Relaxed structures: Pd(001) on Ga2O3(100) (β-gallia structure)

The metal film is strained to fit the substrate, and the learned potential PET-MAD placed it. DFT then relaxed the substrate's upper half and the film's two nearest planes, with the rest of the film rigid.

The substrate's slab alone (32 Ga and 48 O atoms), relaxed in r2SCAN+rVV10:
80
Lattice="6.0645 5.7942 0 -6.0645 5.7942 0 0 0 29.1458" pbc="T T F"
O -3.031 3.113 5.521
O 0.002 3.113 5.521
O 3.034 3.113 5.521
O -3.034 5.622 5.5
O -0.001 5.622 5.5
O 3.031 5.622 5.5
O 0.002 8.907 5.521
O -0.001 11.416 5.5
Ga -4.549 4.37 5.765
Ga -1.517 4.37 5.765
Ga 1.515 4.37 5.765
Ga 4.548 4.37 5.765
Ga 0.001 1.465 6.404
Ga -3.031 7.26 6.404
Ga 0.001 7.26 6.404
Ga 3.033 7.26 6.404
O -1.515 1.456 7.475
O 1.517 1.456 7.475
O -1.515 7.25 7.475
O 1.517 7.25 7.475
O -4.547 4.403 7.658
O -1.515 4.403 7.658
O 1.517 4.403 7.658
O 4.549 4.403 7.658
Ga -3.031 4.366 8.669
Ga 0.001 4.366 8.669
Ga 3.033 4.366 8.669
Ga 0.001 10.161 8.669
Ga -1.516 1.556 9.451
Ga 1.516 1.556 9.451
O 0 2.764 9.529
Ga -1.516 7.35 9.451
Ga 1.516 7.35 9.451
O -3.032 8.558 9.529
O 0 8.558 9.529
O 3.032 8.558 9.529
O 0 0.158 9.618
O -3.032 5.952 9.618
O 0 5.952 9.618
O 3.032 5.952 9.618
O -4.55 7.124 11.445
O -1.517 7.124 11.445
O 1.515 7.124 11.445
O 4.547 7.124 11.445
O -4.55 4.547 11.51
O -1.518 4.547 11.51
O 1.514 4.547 11.51
O 4.547 4.547 11.51
Ga -3.034 5.748 11.637
Ga -0.002 5.748 11.637
Ga 3.03 5.748 11.637
Ga -0.002 11.542 11.637
Ga -1.517 2.939 12.362
Ga 1.515 2.939 12.362
Ga -1.517 8.733 12.362
Ga 1.515 8.733 12.362
O -3.034 2.902 13.379
O -0.001 2.902 13.379
O 3.031 2.902 13.379
O -0.001 8.697 13.379
O -0.003 0.045 13.585
O -3.035 5.839 13.585
O -0.003 5.839 13.585
O 3.029 5.839 13.585
Ga -4.551 5.826 14.648
Ga -1.519 5.826 14.648
Ga 1.513 5.826 14.648
Ga 4.545 5.826 14.648
Ga -3.035 2.922 15.268
Ga -0.003 2.922 15.268
Ga 3.03 2.922 15.268
Ga -0.002 8.716 15.268
O -1.519 1.671 15.533
O 1.514 1.672 15.533
O -1.519 4.178 15.514
O 1.514 4.178 15.514
O -1.519 7.466 15.533
O 1.514 7.466 15.533
O -1.519 9.972 15.514
O 1.514 9.972 15.514

The strained film alone (36 Pd atoms), relaxed in r2SCAN+rVV10:
36
Lattice="6.0645 5.7942 0 -6.0645 5.7942 0 0 0 29.1458" pbc="T T F"
Pd 0.886 2.81 17.88
Pd -1.136 4.741 17.88
Pd 2.907 4.741 17.88
Pd -3.157 6.673 17.88
Pd 0.886 6.673 17.88
Pd 4.929 6.673 17.88
Pd -1.136 8.604 17.88
Pd 2.907 8.604 17.88
Pd 0.886 10.535 17.88
Pd 0.886 0.879 19.752
Pd -1.135 2.81 19.752
Pd 2.908 2.81 19.752
Pd -3.157 4.742 19.752
Pd 0.886 4.742 19.752
Pd 4.929 4.742 19.752
Pd -1.135 6.673 19.752
Pd 2.908 6.673 19.752
Pd 0.886 8.604 19.752
Pd 0.888 2.812 21.628
Pd -1.133 4.743 21.628
Pd 2.91 4.743 21.628
Pd -3.155 6.675 21.628
Pd 0.888 6.675 21.628
Pd 4.931 6.675 21.628
Pd -1.133 8.606 21.628
Pd 2.91 8.606 21.628
Pd 0.888 10.537 21.628
Pd 0.888 0.88 23.573
Pd -1.133 2.812 23.573
Pd 2.91 2.812 23.573
Pd -3.155 4.743 23.573
Pd 0.888 4.743 23.573
Pd 4.931 4.743 23.573
Pd -1.133 6.675 23.573
Pd 2.91 6.675 23.573
Pd 0.888 8.606 23.573
